Relaxed structures from a DFT study of these cases:
- the reaction N-H* + Hf(OtBu)4 → N-Hf(OtBu)3* + tBuOH (Hf(OtBu)4 = tetrakis(tert-butoxo)hafnium) on amorphous Si3N4 with 4.3 NH2 and 4.3 NH per nm²
- tetrakis(tert-butoxo)hafnium adsorbed on amorphous Si3N4 with 4.3 NH2 and 4.3 NH per nm²

They can include metastable forms and reference structures, such as a clean host or a free molecule. Learned potentials proposed many of the starting structures, and made any amorphous part.

A slab (C16H92HfN92O4Si62), relaxed in r2SCAN+rVV10 with the first 78 atoms held:
267
Lattice="14.8504 0 0 -0.2059 15.6823 0 0 0 32.5" pbc="T T F"
H 13.02 4.703 6
H 5.492 12.544 6
H 11.577 2.737 6.169
H 2.224 5.796 6.18
H 4.048 10.578 6.169
H 9.546 13.637 6.18
H 4.895 0.087 6.398
H 6.408 2.757 6.418
H 12.217 7.928 6.398
H 13.73 10.598 6.418
H 0.223 4.558 6.589
H 7.545 12.399 6.589
H 4.157 3.87 6.727
H 11.479 11.711 6.727
H 0.017 7.137 6.786
H 7.34 14.978 6.786
Si 12.192 3.86 6.898
Si 4.664 11.701 6.898
H 9.923 7.277 7.009
H 2.395 15.118 7.009
H 13.265 0.943 7.178
H 5.736 8.784 7.178
N 12.342 7.451 7.282
N 4.814 15.292 7.282
H 1.965 1.413 7.474
N 8.97 2.868 7.483
N 0.587 4.529 7.536
Si 2.178 5.07 7.478
H 9.287 9.254 7.474
N 1.441 10.709 7.483
N 7.909 12.37 7.536
Si 9.501 12.911 7.478
N 3.631 4.099 7.553
H 8.647 6.42 7.608
H 5.314 6.986 7.606
N 10.953 11.94 7.553
H 1.118 14.262 7.608
H 12.636 14.827 7.606
Si 7.124 2.7 7.714
N 10.98 4.927 7.706
Si 14.446 10.541 7.714
N 3.452 12.768 7.706
N 5.484 6.014 7.828
N 12.807 13.855 7.828
Si 10.975 6.671 7.867
Si 13.918 7.426 7.882
Si 3.447 14.512 7.867
Si 6.389 15.267 7.882
N 8.33 5.551 8.019
N 0.802 13.392 8.019
N 13.073 3.293 8.276
N 5.545 11.134 8.276
N 2.119 1.667 8.433
Si 9.514 4.366 8.401
N 9.441 9.508 8.433
Si 1.986 12.207 8.401
N 6.909 1.189 8.522
Si 13.011 1.568 8.501
N 14.232 9.03 8.522
Si 5.483 9.41 8.501
Si 4.238 5.205 8.708
Si 11.56 13.046 8.708
Si 14.318 4.451 8.774
Si 6.811 5.541 8.783
N 2.79 6.118 8.84
Si 6.79 12.292 8.774
Si 14.133 13.382 8.783
N 10.112 13.959 8.84
Si 9.845 1.893 8.914
N 6.641 3.792 8.904
Si 2.317 9.734 8.914
N 13.964 11.633 8.904
N 11.346 1.037 8.985
N 3.818 8.878 8.985
N 14.023 6.166 9.137
N 6.495 14.007 9.137
N 10.729 7.092 9.543
N 3.201 14.934 9.543
Si 3.138 1.026 9.628
N 14.388 1.167 9.559
Si 0.962 2.193 9.615
Si 10.459 8.867 9.629
N 6.858 9.009 9.563
Si 8.284 10.034 9.617
N 9.862 3.391 9.788
Si 2.903 7.546 9.84
N 2.339 11.232 9.788
Si 10.225 15.387 9.836
N 9.028 0.709 9.892
N 1.5 8.551 9.892
N 4.623 1.682 9.999
Si 5.542 3.094 10.037
N 0.447 3.79 9.996
N 11.943 9.525 9.997
Si 12.863 10.936 10.036
N 7.771 11.632 9.995
Si 7.382 1.083 10.216
Si 14.704 8.925 10.215
N 4.677 4.532 10.34
N 6.42 6.385 10.317
N 12 12.376 10.343
N 13.743 14.226 10.316
N 2.148 1.865 10.807
Si 13.798 6.344 10.823
N 9.469 9.706 10.809
Si 6.269 14.184 10.823
Si 14.514 0.031 10.896
Si 6.983 7.873 10.9
N 6.791 2.483 11.092
Si 11.023 6.26 11.1
N 14.107 10.323 11.092
Si 3.492 14.1 11.102
N 6.358 0.112 11.255
N 12.508 5.325 11.269
N 13.679 7.953 11.253
N 4.979 13.168 11.276
Si 10.187 3.418 11.45
Si 5.72 5.365 11.508
N 3.516 7.372 11.462
Si 2.659 11.258 11.453
Si 13.044 13.209 11.51
N 10.846 15.211 11.453
Si 4.925 1.012 11.615
Si 0.704 4.341 11.619
N 0.393 5.976 11.593
N 8.425 7.309 11.618
Si 12.248 8.856 11.614
Si 8.026 12.18 11.619
N 7.714 13.815 11.59
N 0.899 15.15 11.615
N 11.712 2.663 11.831
N 9.954 5.096 11.758
N 4.182 10.505 11.848
N 2.422 12.936 11.76
N 11.075 7.673 12.141
N 3.547 15.512 12.144
N 2.307 4.329 12.236
N 9.631 12.171 12.239
N 13.691 0.747 12.264
Si 11.941 0.948 12.271
Si 2.691 2.665 12.259
N 6.161 8.584 12.272
Si 4.413 8.788 12.288
Si 10.012 10.505 12.263
Si 12.739 3.984 12.398
N 7.164 4.751 12.378
Si 8.519 5.782 12.424
Si 5.213 11.827 12.407
N 14.487 12.592 12.376
Si 0.989 13.625 12.427
N 9.088 2.659 12.52
Si 7.447 3.067 12.538
Si 3.102 5.922 12.54
H 0.53 6.46 12.475
N 1.555 10.498 12.517
Si -0.086 10.907 12.537
Si 10.428 13.765 12.534
H 7.855 14.304 12.467
N 4.341 2.337 12.583
N 14.4 3.465 12.58
N 11.661 10.178 12.584
N 6.874 11.301 12.577
Si 2.141 0.119 12.84
Si 9.465 7.959 12.84
N 4.751 5.653 12.89
N 12.078 13.503 12.897
Si 14.696 1.883 13.222
H 9.497 2.053 13.222
Si 7.164 9.723 13.233
H 1.949 9.848 13.188
N 1.621 1.705 13.316
N 8.943 9.543 13.32
H 12.12 10.443 13.449
H 4.794 2.601 13.452
H 5.078 5.164 13.71
H 12.404 13.011 13.717
N 2.135 6.467 13.842
N 9.461 14.325 13.824
N 11.334 0.923 13.904
N 8.999 6.639 13.878
N 3.804 8.755 13.917
N 1.464 14.486 13.879
N 6.748 2.474 14.02
N 12.314 4.577 13.957
N 14.062 10.327 14.02
N 4.795 12.435 13.965
H 3.913 12.922 14.033
H 11.399 4.99 14.07
H 6.795 1.471 14.157
H 2.217 7.397 14.221
H 14.127 9.328 14.182
H 9.486 15.272 14.166
H 11.579 0.078 14.41
H 11.747 1.696 14.418
H 1.633 5.809 14.415
H 4.112 9.568 14.442
H 8.914 13.68 14.368
H 4.095 7.944 14.456
H 9.565 6.26 14.624
H 2.017 14.105 14.631
H 12.562 4 14.749
N 14.051 1.814 14.831
H 7.124 2.921 14.846
N 6.533 9.658 14.844
H 14.442 10.793 14.835
H 4.915 11.808 14.752
H 6.384 6.47 15.099
H 2.239 11.523 15.052
H 13.919 0.865 15.161
H 6.359 8.715 15.177
H 14.65 2.285 15.498
H 7.163 10.096 15.509
H 7.183 12.553 15.596
H 1.723 9.16 15.663
H 6.34 4.924 15.946
H 4.872 5.914 15.863
C 5.961 5.949 15.96
C 2.031 11.84 16.077
H 8.704 11.794 16.128
H 0.995 12.183 16.137
H 2.68 12.685 16.322
C 7.946 12.542 16.379
H 8.431 13.52 16.41
H 8.217 7.403 16.52
C 1.488 9.462 16.685
H 0.414 9.65 16.765
O 3.674 10.37 16.977
C 2.296 10.702 17.057
O 5.743 7.934 17.248
C 6.336 6.646 17.262
H 5.457 13.213 17.268
H 8.353 5.848 17.358
C 7.849 6.818 17.365
H 1.74 8.638 17.358
O 6.755 10.942 17.703
C 7.325 12.239 17.74
Hf 5.274 9.709 17.853
C 6.219 13.244 18.051
H 6.612 14.261 18.11
H 8.105 7.334 18.294
H 4.703 5.792 18.386
H 6.213 4.871 18.502
C 5.789 5.876 18.458
C 1.972 11.143 18.48
H 0.921 11.426 18.572
H 9.15 11.493 18.614
H 2.587 12.003 18.756
C 8.397 12.254 18.825
H 8.889 13.228 18.872
H 5.751 13.001 19.008
H 2.178 10.335 19.182
H 6.034 6.396 19.385
O 4.872 9.577 19.72
H 7.952 12.043 19.798
C 4.946 9.581 21.135
H 6.973 10.322 21.14
H 4.605 7.451 21.244
H 6.316 7.913 21.208
H 5.737 11.59 21.199
H 3.295 10.96 21.334
H 2.822 9.253 21.357
C 5.333 8.181 21.6
C 6.003 10.594 21.56
C 3.579 9.968 21.687
H 6.093 10.632 22.647
H 5.372 8.132 22.69
H 3.593 9.977 22.778

A slab (H56N92Si62), relaxed in r2SCAN+rVV10 with the first 78 atoms held:
210
Lattice="14.8504 0 0 -0.2059 15.6823 0 0 0 32.5" pbc="T T F"
H 13.02 4.703 6
H 5.492 12.544 6
H 11.577 2.737 6.169
H 2.224 5.796 6.18
H 4.048 10.578 6.169
H 9.546 13.637 6.18
H 4.895 0.087 6.398
H 6.408 2.757 6.418
H 12.217 7.928 6.398
H 13.73 10.598 6.418
H 0.223 4.558 6.589
H 7.545 12.399 6.589
H 4.157 3.87 6.727
H 11.479 11.711 6.727
H 0.017 7.137 6.786
H 7.34 14.978 6.786
Si 12.192 3.86 6.898
Si 4.664 11.701 6.898
H 9.923 7.277 7.009
H 2.395 15.118 7.009
H 13.265 0.943 7.178
H 5.736 8.784 7.178
N 12.342 7.451 7.282
N 4.814 15.292 7.282
H 1.965 1.413 7.474
N 8.97 2.868 7.483
N 0.587 4.529 7.536
Si 2.178 5.07 7.478
H 9.287 9.254 7.474
N 1.441 10.709 7.483
N 7.909 12.37 7.536
Si 9.501 12.911 7.478
N 3.631 4.099 7.553
H 8.647 6.42 7.608
H 5.314 6.986 7.606
N 10.953 11.94 7.553
H 1.118 14.262 7.608
H 12.636 14.827 7.606
Si 7.124 2.7 7.714
N 10.98 4.927 7.706
Si 14.446 10.541 7.714
N 3.452 12.768 7.706
N 5.484 6.014 7.828
N 12.807 13.855 7.828
Si 10.975 6.671 7.867
Si 13.918 7.426 7.882
Si 3.447 14.512 7.867
Si 6.389 15.267 7.882
N 8.33 5.551 8.019
N 0.802 13.392 8.019
N 13.073 3.293 8.276
N 5.545 11.134 8.276
N 2.119 1.667 8.433
Si 9.514 4.366 8.401
N 9.441 9.508 8.433
Si 1.986 12.207 8.401
N 6.909 1.189 8.522
Si 13.011 1.568 8.501
N 14.232 9.03 8.522
Si 5.483 9.41 8.501
Si 4.238 5.205 8.708
Si 11.56 13.046 8.708
Si 14.318 4.451 8.774
Si 6.811 5.541 8.783
N 2.79 6.118 8.84
Si 6.79 12.292 8.774
Si 14.133 13.382 8.783
N 10.112 13.959 8.84
Si 9.845 1.893 8.914
N 6.641 3.792 8.904
Si 2.317 9.734 8.914
N 13.964 11.633 8.904
N 11.346 1.037 8.985
N 3.818 8.878 8.985
N 14.023 6.166 9.137
N 6.495 14.007 9.137
N 10.729 7.092 9.543
N 3.201 14.934 9.543
Si 3.139 1.027 9.627
N 14.389 1.165 9.557
Si 0.961 2.192 9.616
Si 10.462 8.868 9.627
N 6.86 9.01 9.561
Si 8.285 10.036 9.616
N 9.854 3.392 9.786
Si 2.903 7.545 9.837
N 2.335 11.232 9.787
Si 10.225 15.387 9.838
N 9.028 0.708 9.889
N 1.5 8.549 9.891
N 4.623 1.684 9.997
Si 5.543 3.096 10.039
N 0.439 3.787 10.004
N 11.946 9.524 9.999
Si 12.866 10.937 10.04
N 7.772 11.633 9.997
Si 7.383 1.085 10.216
Si 14.705 8.925 10.216
N 4.678 4.535 10.344
N 6.42 6.386 10.316
N 12.001 12.375 10.344
N 13.745 14.225 10.317
N 2.149 1.867 10.806
Si 13.798 6.341 10.823
N 9.473 9.709 10.808
Si 6.271 14.185 10.823
Si 14.513 0.032 10.897
Si 6.987 7.873 10.896
N 6.789 2.483 11.093
Si 11.024 6.257 11.1
N 14.113 10.324 11.095
Si 3.495 14.101 11.101
N 6.358 0.112 11.253
N 12.51 5.322 11.272
N 13.681 7.952 11.254
N 4.98 13.166 11.269
Si 10.18 3.415 11.446
Si 2.659 11.259 11.449
Si 5.721 5.369 11.511
N 3.518 7.37 11.458
Si 13.044 13.21 11.512
N 10.842 15.212 11.457
Si 4.928 1.014 11.613
Si 0.696 4.336 11.629
N 0.388 5.97 11.597
N 8.429 7.309 11.616
Si 12.25 8.854 11.615
Si 8.029 12.184 11.62
N 7.716 13.818 11.592
N 0.897 15.153 11.62
N 11.709 2.661 11.804
N 9.956 5.093 11.761
N 4.184 10.504 11.834
N 2.425 12.936 11.759
N 11.079 7.668 12.146
N 3.549 15.514 12.141
N 2.305 4.33 12.24
N 9.633 12.174 12.243
N 13.687 0.75 12.26
Si 11.938 0.954 12.272
Si 2.694 2.665 12.257
N 6.163 8.587 12.266
Si 4.413 8.789 12.273
Si 10.015 10.507 12.262
Si 12.725 3.965 12.397
N 7.164 4.753 12.375
Si 8.519 5.782 12.425
Si 5.213 11.826 12.398
N 14.487 12.594 12.379
Si 0.991 13.626 12.427
N 9.082 2.645 12.508
Si 7.447 3.067 12.539
Si 3.103 5.923 12.536
H 0.544 6.463 12.471
N 1.559 10.492 12.513
Si -0.078 10.91 12.54
Si 10.429 13.771 12.542
H 7.858 14.306 12.47
N 4.344 2.34 12.579
N 14.393 3.465 12.606
N 11.664 10.177 12.584
N 6.874 11.305 12.579
Si 2.146 0.12 12.841
Si 9.466 7.958 12.841
N 4.753 5.661 12.9
N 12.079 13.506 12.899
Si 14.698 1.869 13.238
H 9.503 2.086 13.242
Si 7.169 9.724 13.223
H 1.971 9.905 13.23
N 1.628 1.707 13.313
N 8.945 9.544 13.316
H 4.798 2.596 13.449
H 12.122 10.429 13.454
H 5.08 5.162 13.714
H 12.409 13.023 13.722
N 2.121 6.487 13.822
N 9.462 14.339 13.831
N 11.335 0.97 13.903
N 8.996 6.64 13.879
N 3.814 8.76 13.911
N 1.473 14.483 13.88
N 6.746 2.501 14.029
N 12.191 4.421 13.974
H 11.521 5.174 14.04
N 14.079 10.337 14.031
N 4.789 12.419 13.957
H 3.876 12.835 14.07
H 6.832 1.51 14.22
H 2.22 7.418 14.196
H 14.217 9.355 14.238
H 9.529 15.284 14.176
H 11.662 1.809 14.377
H 1.691 5.822 14.444
H 4.097 7.926 14.415
H 4.214 9.545 14.416
H 8.961 13.697 14.423
H 11.615 0.174 14.463
H 9.549 6.252 14.628
H 2.037 14.106 14.627
H 12.894 4.491 14.693
N 14.098 1.732 14.848
H 7.068 3.009 14.844
N 6.525 9.66 14.832
H 14.362 10.875 14.841
H 5.037 11.845 14.75
H 13.858 0.784 15.108
H 6.404 8.713 15.171
H 14.737 2.093 15.545
H 7.121 10.144 15.494

A slab (H56N92Si62), relaxed in r2SCAN+rVV10 with the first 78 atoms held:
210
Lattice="14.8504 0 0 -0.2059 15.6823 0 0 0 32.5" pbc="T T F"
H 13.02 4.703 6
H 5.492 12.544 6
H 11.577 2.737 6.169
H 2.224 5.796 6.18
H 4.048 10.578 6.169
H 9.546 13.637 6.18
H 4.895 0.087 6.398
H 6.408 2.757 6.418
H 12.217 7.928 6.398
H 13.73 10.598 6.418
H 0.223 4.558 6.589
H 7.545 12.399 6.589
H 4.157 3.87 6.727
H 11.479 11.711 6.727
H 0.017 7.137 6.786
H 7.34 14.978 6.786
Si 12.192 3.86 6.898
Si 4.664 11.701 6.898
H 9.923 7.277 7.009
H 2.395 15.118 7.009
H 13.265 0.943 7.178
H 5.736 8.784 7.178
N 12.342 7.451 7.282
N 4.814 15.292 7.282
H 1.965 1.413 7.474
N 8.97 2.868 7.483
N 0.587 4.529 7.536
Si 2.178 5.07 7.478
H 9.287 9.254 7.474
N 1.441 10.709 7.483
N 7.909 12.37 7.536
Si 9.501 12.911 7.478
N 3.631 4.099 7.553
H 8.647 6.42 7.608
H 5.314 6.986 7.606
N 10.953 11.94 7.553
H 1.118 14.262 7.608
H 12.636 14.827 7.606
Si 7.124 2.7 7.714
N 10.98 4.927 7.706
Si 14.446 10.541 7.714
N 3.452 12.768 7.706
N 5.484 6.014 7.828
N 12.807 13.855 7.828
Si 10.975 6.671 7.867
Si 13.918 7.426 7.882
Si 3.447 14.512 7.867
Si 6.389 15.267 7.882
N 8.33 5.551 8.019
N 0.802 13.392 8.019
N 13.073 3.293 8.276
N 5.545 11.134 8.276
N 2.119 1.667 8.433
Si 9.514 4.366 8.401
N 9.441 9.508 8.433
Si 1.986 12.207 8.401
N 6.909 1.189 8.522
Si 13.011 1.568 8.501
N 14.232 9.03 8.522
Si 5.483 9.41 8.501
Si 4.238 5.205 8.708
Si 11.56 13.046 8.708
Si 14.318 4.451 8.774
Si 6.811 5.541 8.783
N 2.79 6.118 8.84
Si 6.79 12.292 8.774
Si 14.133 13.382 8.783
N 10.112 13.959 8.84
Si 9.845 1.893 8.914
N 6.641 3.792 8.904
Si 2.317 9.734 8.914
N 13.964 11.633 8.904
N 11.346 1.037 8.985
N 3.818 8.878 8.985
N 14.023 6.166 9.137
N 6.495 14.007 9.137
N 10.729 7.092 9.543
N 3.201 14.934 9.543
Si 3.139 1.027 9.628
N 14.388 1.166 9.559
Si 0.961 2.192 9.616
Si 10.461 8.868 9.627
N 6.86 9.01 9.56
Si 8.285 10.035 9.616
N 9.859 3.39 9.786
Si 2.903 7.545 9.837
N 2.334 11.232 9.788
Si 10.225 15.387 9.838
N 9.028 0.708 9.889
N 1.5 8.55 9.89
N 4.623 1.684 9.998
Si 5.543 3.096 10.039
N 0.445 3.789 9.999
N 11.946 9.524 9.999
Si 12.866 10.937 10.039
N 7.772 11.632 9.997
Si 7.383 1.085 10.216
Si 14.705 8.925 10.216
N 4.678 4.535 10.344
N 6.42 6.387 10.316
N 12 12.375 10.344
N 13.744 14.225 10.317
N 2.148 1.867 10.807
Si 13.799 6.343 10.824
N 9.473 9.708 10.808
Si 6.27 14.185 10.823
Si 14.512 0.032 10.898
Si 6.986 7.874 10.896
N 6.789 2.483 11.093
Si 11.02 6.258 11.098
N 14.113 10.324 11.094
Si 3.494 14.101 11.101
N 6.358 0.112 11.253
N 12.508 5.327 11.276
N 13.681 7.953 11.255
N 4.98 13.166 11.269
Si 10.182 3.416 11.448
Si 2.658 11.258 11.45
Si 5.721 5.369 11.511
N 3.517 7.37 11.458
Si 13.044 13.21 11.511
N 10.841 15.212 11.458
Si 4.928 1.014 11.614
Si 0.699 4.336 11.624
N 0.39 5.971 11.595
N 8.426 7.311 11.618
Si 12.25 8.854 11.615
Si 8.029 12.183 11.62
N 7.716 13.817 11.592
N 0.897 15.152 11.62
N 9.949 5.095 11.748
N 11.712 2.662 11.816
N 4.183 10.505 11.834
N 2.425 12.936 11.759
N 11.079 7.667 12.148
N 3.548 15.514 12.141
N 2.306 4.33 12.24
N 9.632 12.172 12.242
N 13.686 0.746 12.264
Si 11.937 0.952 12.273
Si 2.693 2.664 12.26
N 6.162 8.588 12.265
Si 4.412 8.789 12.274
Si 10.014 10.505 12.262
Si 12.728 3.975 12.398
N 7.163 4.753 12.375
Si 8.52 5.782 12.423
Si 5.212 11.826 12.398
N 14.487 12.594 12.379
Si 0.991 13.626 12.428
N 9.082 2.643 12.504
Si 7.448 3.069 12.539
Si 3.103 5.923 12.536
H 0.544 6.461 12.471
N 1.558 10.491 12.514
Si -0.079 10.91 12.54
Si 10.427 13.768 12.542
H 7.855 14.306 12.47
N 4.342 2.339 12.582
N 14.396 3.461 12.589
N 11.663 10.176 12.584
N 6.874 11.305 12.579
Si 2.145 0.119 12.842
Si 9.465 7.955 12.843
N 4.753 5.662 12.899
N 12.078 13.505 12.899
Si 14.696 1.874 13.23
H 9.504 2.097 13.247
Si 7.168 9.724 13.223
H 1.97 9.904 13.23
N 1.625 1.705 13.316
N 8.944 9.542 13.317
H 4.798 2.593 13.452
H 12.123 10.434 13.451
H 5.08 5.164 13.714
H 12.409 13.024 13.723
N 2.124 6.486 13.824
N 9.465 14.327 13.837
N 11.327 0.956 13.903
N 9.003 6.633 13.878
N 3.814 8.76 13.911
N 1.472 14.482 13.88
N 6.751 2.506 14.031
N 12.197 4.48 13.96
H 11.737 5.374 14.041
N 14.076 10.338 14.03
N 4.789 12.419 13.958
H 3.875 12.834 14.07
H 6.859 1.52 14.237
H 2.214 7.419 14.195
H 14.205 9.354 14.238
H 9.509 15.275 14.177
H 11.656 1.784 14.392
H 1.685 5.822 14.44
H 4.092 7.924 14.414
H 4.217 9.543 14.418
H 8.941 13.685 14.408
H 11.597 0.149 14.454
H 9.581 6.226 14.6
H 2.037 14.105 14.627
H 12.807 4.297 14.742
H 5.036 11.843 14.75
N 14.077 1.779 14.841
H 7.054 3.033 14.841
N 6.524 9.659 14.832
H 14.36 10.873 14.841
H 13.831 0.839 15.123
H 6.402 8.712 15.17
H 14.724 2.147 15.528
H 7.12 10.142 15.495

A slab (C12H82HfN92O3Si62), relaxed in r2SCAN+rVV10 with the first 78 atoms held:
252
Lattice="14.8504 0 0 -0.2059 15.6823 0 0 0 32.5" pbc="T T F"
H 13.02 4.703 6
H 5.492 12.544 6
H 11.577 2.737 6.169
H 2.224 5.796 6.18
H 4.048 10.578 6.169
H 9.546 13.637 6.18
H 4.895 0.087 6.398
H 6.408 2.757 6.418
H 12.217 7.928 6.398
H 13.73 10.598 6.418
H 0.223 4.558 6.589
H 7.545 12.399 6.589
H 4.157 3.87 6.727
H 11.479 11.711 6.727
H 0.017 7.137 6.786
H 7.34 14.978 6.786
Si 12.192 3.86 6.898
Si 4.664 11.701 6.898
H 9.923 7.277 7.009
H 2.395 15.118 7.009
H 13.265 0.943 7.178
H 5.736 8.784 7.178
N 12.342 7.451 7.282
N 4.814 15.292 7.282
H 1.965 1.413 7.474
N 8.97 2.868 7.483
N 0.587 4.529 7.536
Si 2.178 5.07 7.478
H 9.287 9.254 7.474
N 1.441 10.709 7.483
N 7.909 12.37 7.536
Si 9.501 12.911 7.478
N 3.631 4.099 7.553
H 8.647 6.42 7.608
H 5.314 6.986 7.606
N 10.953 11.94 7.553
H 1.118 14.262 7.608
H 12.636 14.827 7.606
Si 7.124 2.7 7.714
N 10.98 4.927 7.706
Si 14.446 10.541 7.714
N 3.452 12.768 7.706
N 5.484 6.014 7.828
N 12.807 13.855 7.828
Si 10.975 6.671 7.867
Si 13.918 7.426 7.882
Si 3.447 14.512 7.867
Si 6.389 15.267 7.882
N 8.33 5.551 8.019
N 0.802 13.392 8.019
N 13.073 3.293 8.276
N 5.545 11.134 8.276
N 2.119 1.667 8.433
Si 9.514 4.366 8.401
N 9.441 9.508 8.433
Si 1.986 12.207 8.401
N 6.909 1.189 8.522
Si 13.011 1.568 8.501
N 14.232 9.03 8.522
Si 5.483 9.41 8.501
Si 4.238 5.205 8.708
Si 11.56 13.046 8.708
Si 14.318 4.451 8.774
Si 6.811 5.541 8.783
N 2.79 6.118 8.84
Si 6.79 12.292 8.774
Si 14.133 13.382 8.783
N 10.112 13.959 8.84
Si 9.845 1.893 8.914
N 6.641 3.792 8.904
Si 2.317 9.734 8.914
N 13.964 11.633 8.904
N 11.346 1.037 8.985
N 3.818 8.878 8.985
N 14.023 6.166 9.137
N 6.495 14.007 9.137
N 10.729 7.092 9.543
N 3.201 14.934 9.543
Si 3.138 1.027 9.63
N 14.389 1.176 9.555
Si 0.965 2.196 9.614
Si 10.46 8.869 9.628
N 6.859 9.007 9.562
Si 8.283 10.033 9.617
N 9.865 3.39 9.786
Si 2.903 7.544 9.842
N 2.329 11.231 9.789
Si 10.223 15.385 9.838
N 9.028 0.713 9.897
N 1.499 8.552 9.893
N 4.623 1.684 10.003
Si 5.544 3.096 10.042
N 0.459 3.797 9.986
N 11.945 9.524 9.995
Si 12.861 10.939 10.037
N 7.771 11.631 9.995
Si 7.378 1.084 10.218
Si 14.705 8.93 10.219
N 4.68 4.536 10.344
N 6.428 6.383 10.318
N 11.999 12.378 10.341
N 13.733 14.241 10.308
N 2.147 1.868 10.809
Si 13.811 6.35 10.821
N 9.469 9.703 10.81
Si 6.268 14.185 10.824
Si 14.518 0.042 10.894
Si 6.986 7.872 10.901
N 6.794 2.485 11.097
Si 11.019 6.264 11.1
N 14.094 10.321 11.104
Si 3.492 14.1 11.102
N 6.354 0.112 11.256
N 12.519 5.337 11.288
N 13.679 7.954 11.256
N 4.978 13.166 11.269
Si 10.171 3.413 11.448
Si 5.725 5.367 11.513
N 3.522 7.366 11.459
Si 2.651 11.256 11.453
Si 13.041 13.222 11.503
N 10.837 15.203 11.458
Si 4.92 1.011 11.62
Si 0.72 4.358 11.6
N 0.416 5.995 11.575
N 8.426 7.308 11.629
Si 12.252 8.863 11.614
Si 8.023 12.18 11.62
N 7.714 13.815 11.592
N 0.903 15.152 11.602
N 9.954 5.092 11.749
N 11.695 2.644 11.837
N 4.177 10.503 11.836
N 2.426 12.934 11.761
N 11.081 7.67 12.146
N 3.541 15.512 12.144
N 2.311 4.327 12.236
N 9.627 12.165 12.24
N 13.701 0.764 12.256
Si 11.952 0.918 12.28
Si 2.682 2.66 12.27
Si 12.735 3.944 12.334
N 6.159 8.586 12.267
Si 4.407 8.786 12.277
Si 10.008 10.499 12.267
N 14.488 12.608 12.348
N 7.169 4.751 12.382
Si 8.523 5.78 12.431
Si 5.206 11.824 12.4
Si 0.991 13.631 12.415
N 9.087 2.669 12.541
N 14.394 3.499 12.544
H 0.554 6.475 12.459
N 1.544 10.493 12.517
Si -0.09 10.929 12.54
Si 10.422 13.755 12.543
H 7.849 14.297 12.475
N 4.333 2.334 12.591
Si 7.44 3.067 12.551
Si 3.109 5.916 12.551
N 11.652 10.167 12.595
N 6.869 11.302 12.579
Si 2.13 0.122 12.838
N 4.761 5.656 12.9
Si 9.468 7.954 12.852
N 12.075 13.497 12.895
H 9.485 2.012 13.202
Si 7.162 9.72 13.227
H 1.956 9.912 13.239
N 1.602 1.701 13.319
Si 14.677 1.925 13.253
N 8.938 9.539 13.321
H 12.145 10.498 13.419
H 4.786 2.594 13.46
H 5.093 5.185 13.729
H 12.417 13.029 13.721
N 9.451 14.306 13.839
N 11.367 0.877 13.92
N 2.16 6.463 13.852
N 9.019 6.626 13.886
N 3.798 8.768 13.908
N 1.454 14.486 13.872
N 6.742 2.489 14.035
N 12.203 4.394 13.976
N 14.037 10.444 14.042
N 4.787 12.421 13.958
H 12.196 5.408 14.072
H 3.876 12.842 14.073
H 6.808 1.492 14.209
H 11.249 4.091 14.156
H 2.183 7.42 14.163
H 9.516 15.235 14.223
H 14.096 9.47 14.309
H 11.912 1.569 14.436
H 1.533 5.87 14.374
H 4.03 7.93 14.429
H 4.194 9.55 14.421
H 8.948 13.646 14.409
H 11.399 15.678 14.367
H 9.61 6.232 14.604
H 12.794 7.578 14.614
H 2.003 14.114 14.633
N 14.008 2.061 14.804
N 6.516 9.657 14.833
H 14.345 11.003 14.828
H 5.037 11.849 14.752
H 7.083 2.973 14.857
H 0.438 8.001 15.121
H 6.359 8.712 15.164
H 14.187 1.259 15.402
H 7.116 10.12 15.505
O 14.205 5.636 15.643
H 9.772 2.395 15.705
C 12.667 7.473 15.696
H 2.012 3.357 15.797
Hf 13.542 3.779 15.918
H 11.797 6.833 15.877
H 12.447 8.458 16.115
C 0.257 7.787 16.176
H 9.251 3.987 16.302
C 13.914 6.849 16.326
H 1.293 1.114 16.517
C 9.549 2.977 16.602
H 1.156 7.322 16.585
H 0.085 8.73 16.701
C 2.163 3.653 16.84
O 11.815 3.674 16.776
H 2 4.73 16.927
H 11.435 1.048 16.993
H 8.709 2.509 17.123
H 3.2 3.433 17.109
O 14.715 3.227 17.366
C 10.782 3.043 17.504
C 1.381 1.389 17.57
C 1.188 2.896 17.742
C 13.668 6.57 17.809
H 2.369 1.081 17.921
C 11.24 1.639 17.891
H 12.814 5.899 17.938
H 0.624 0.851 18.145
H 14.545 6.093 18.251
H 13.458 7.494 18.353
H 10.481 1.124 18.484
H 12.161 1.7 18.475
H 10.214 4.893 18.453
C 10.499 3.881 18.746
C 1.377 3.296 19.202
H 9.69 3.449 19.338
H 1.219 4.37 19.32
H 11.394 3.94 19.368
H 2.382 3.052 19.551
H 0.652 2.773 19.827
